Relaxed point defects in HgBe2Te3 (Cmc21)

Each is one defect in a periodic cell, named by the atoms that it adds and removes. Nearby atoms may have rearranged, and its site needn't be the most stable one. Unless it was free, the lattice is the bulk crystal's, which may come from another functional.

One interstitial H atom (Be16HHg8Te24, charge +1), loosely relaxed in r2SCAN+rVV10:
49
Lattice="-8.2325 0 6.9016 -8.2325 0 -6.9016 -6.1744 -10.9222 0" pbc="T T T"
Te -12.318 -5.173 -4.481
Te -10.38 -0.96 -4.501
Te -6.21 -0.937 -4.541
Te -8.197 -5.12 -4.44
Te -14.371 -8.507 -4.087
Te -10.227 -8.496 -4.09
Be -12.296 -9.68 -3.49
Be -14.36 -6.145 -3.476
Be -10.244 -6.128 -3.494
Be -16.428 -9.701 -3.447
Hg -8.292 -2.503 -3.405
Hg -12.317 -2.654 -3.33
Te -20.506 -10.001 -1.082
Te -16.387 -10.03 -1.057
Te -12.267 -9.99 -1.105
Te -8.156 -10.031 -1.055
Te -18.486 -5.846 -1.015
Te -14.378 -5.841 -1.012
Te -10.258 -5.835 -1.023
Te -6.139 -5.846 -1.024
Te -16.428 -2.496 -0.553
Te -12.308 -2.498 -0.586
Te -8.172 -2.485 -0.613
Te -4.065 -2.502 -0.64
Be -8.192 -4.863 -0.074
Be -4.084 -4.875 -0.057
Be -6.106 -1.25 -0.109
Hg -18.428 -8.457 0.039
Hg -14.325 -8.456 0.032
Hg -6.098 -8.45 0.039
Hg -10.2 -8.444 0.029
Be -16.431 -4.886 -0.012
Be -12.315 -4.879 -0.034
Be -10.232 -1.283 -0.024
Be -2.035 -1.272 0.002
Be -14.351 -1.247 -0.04
Te -6.03 -0.849 2.319
Te -8.183 -5.189 2.405
Te -12.308 -5.124 2.442
Te -10.299 -0.951 2.384
H -7.702 -1.061 2.566
Te -14.357 -8.477 2.812
Te -10.221 -8.46 2.813
Be -12.273 -9.594 3.444
Be -14.367 -6.107 3.406
Be -10.257 -6.115 3.409
Be -16.402 -9.69 3.461
Hg -12.456 -2.52 3.485
Hg -8.703 -2.822 3.69

One interstitial H atom (Be16HHg8Te24, charge -1), loosely relaxed in r2SCAN+rVV10:
49
Lattice="-8.2325 0 6.9016 -8.2325 0 -6.9016 -6.1744 -10.9222 0" pbc="T T T"
H -10.295 -3.871 -5.969
Te -6.182 -0.988 -4.512
Te -10.293 -0.939 -4.539
Te -12.332 -5.151 -4.391
Te -8.268 -5.168 -4.392
Te -14.389 -8.52 -4.11
Te -10.294 -8.504 -4.067
Be -16.452 -9.711 -3.453
Be -12.343 -9.735 -3.459
Be -14.38 -6.169 -3.458
Be -10.304 -6.125 -3.402
Hg -12.337 -2.526 -3.387
Hg -8.272 -2.539 -3.384
Te -12.358 -10.062 -1.062
Te -20.601 -10.048 -1.055
Te -16.405 -10.031 -1.054
Te -8.176 -9.902 -1.07
Te -14.407 -5.79 -1.054
Te -6.201 -5.767 -1.061
Te -10.316 -5.872 -0.966
Te -12.336 -2.505 -0.611
Te -8.242 -2.527 -0.607
Te -16.5 -2.438 -0.649
Te -4.069 -2.411 -0.642
Be -12.374 -4.907 -0.087
Be -8.239 -4.93 -0.08
Be -2.044 -1.134 -0.068
Hg -10.311 -8.491 0.041
Hg -14.353 -8.332 -0.019
Hg -6.11 -8.285 0.004
Be -14.404 -1.302 -0.008
Be -10.281 -1.28 -0.006
Be -6.184 -1.308 -0.003
Hg -18.501 -8.566 0.074
Be -17.355 -4.466 0.347
Be -3.242 -4.452 0.35
Te -12.378 -5.162 2.409
Te -8.215 -5.172 2.417
Te -10.297 -0.962 2.393
Te -6.183 -0.984 2.395
Te -14.399 -8.518 2.777
Te -10.296 -8.519 2.818
Be -10.3 -6.128 3.339
Be -16.458 -9.698 3.432
Be -12.354 -9.726 3.448
Be -14.437 -6.168 3.438
Hg -12.356 -2.576 3.489
Hg -8.256 -2.581 3.481
Te -10.315 -6.003 5.803

One interstitial H atom (Be16HHg8Te24, atomic moments summing to 0.5 μB), loosely relaxed in r2SCAN+rVV10:
49
Lattice="-8.2325 0 6.9016 -8.2325 0 -6.9016 -6.1744 -10.9222 0" pbc="T T T"
Te -10.396 -0.904 -4.509
Te -6.244 -0.945 -4.486
Te -12.333 -5.14 -4.445
Te -8.228 -5.092 -4.43
Te -14.381 -8.475 -4.071
Te -10.261 -8.474 -4.074
Be -12.323 -9.679 -3.469
Be -14.376 -6.113 -3.479
Be -10.279 -6.103 -3.479
Be -16.429 -9.671 -3.442
Hg -12.538 -2.477 -3.389
Hg -8.373 -2.477 -3.391
Te -12.299 -9.996 -1.079
Te -8.184 -10.003 -1.053
Te -20.528 -10.013 -1.047
Te -16.408 -10.012 -1.044
Te -18.503 -5.831 -0.995
Te -14.391 -5.829 -0.996
Te -10.285 -5.833 -0.996
Te -6.162 -5.826 -0.989
Te -16.433 -2.481 -0.577
Te -12.319 -2.492 -0.568
Te -8.207 -2.491 -0.611
Te -4.068 -2.503 -0.592
Be -6.109 -1.278 -0.1
Be -16.446 -4.857 -0.01
Be -12.336 -4.851 -0.006
Be -8.221 -4.861 -0.027
Be -4.098 -4.876 -0.005
Be -14.367 -1.269 0.021
Be -10.266 -1.268 0.011
Be -2.028 -1.249 0.006
Hg -18.464 -8.444 0.052
Hg -14.357 -8.438 0.067
Hg -10.239 -8.442 0.053
Hg -6.121 -8.44 0.055
H -7.924 -0.154 1.676
Te -6.389 -0.804 2.282
Te -10.338 -0.928 2.412
Te -12.331 -5.094 2.474
Te -8.208 -5.13 2.452
Te -10.246 -8.447 2.836
Te -14.379 -8.412 2.855
Be -14.393 -6.053 3.435
Be -10.274 -6.085 3.427
Be -16.43 -9.666 3.458
Be -12.302 -9.595 3.478
Hg -12.404 -2.472 3.525
Hg -8.348 -2.569 3.562
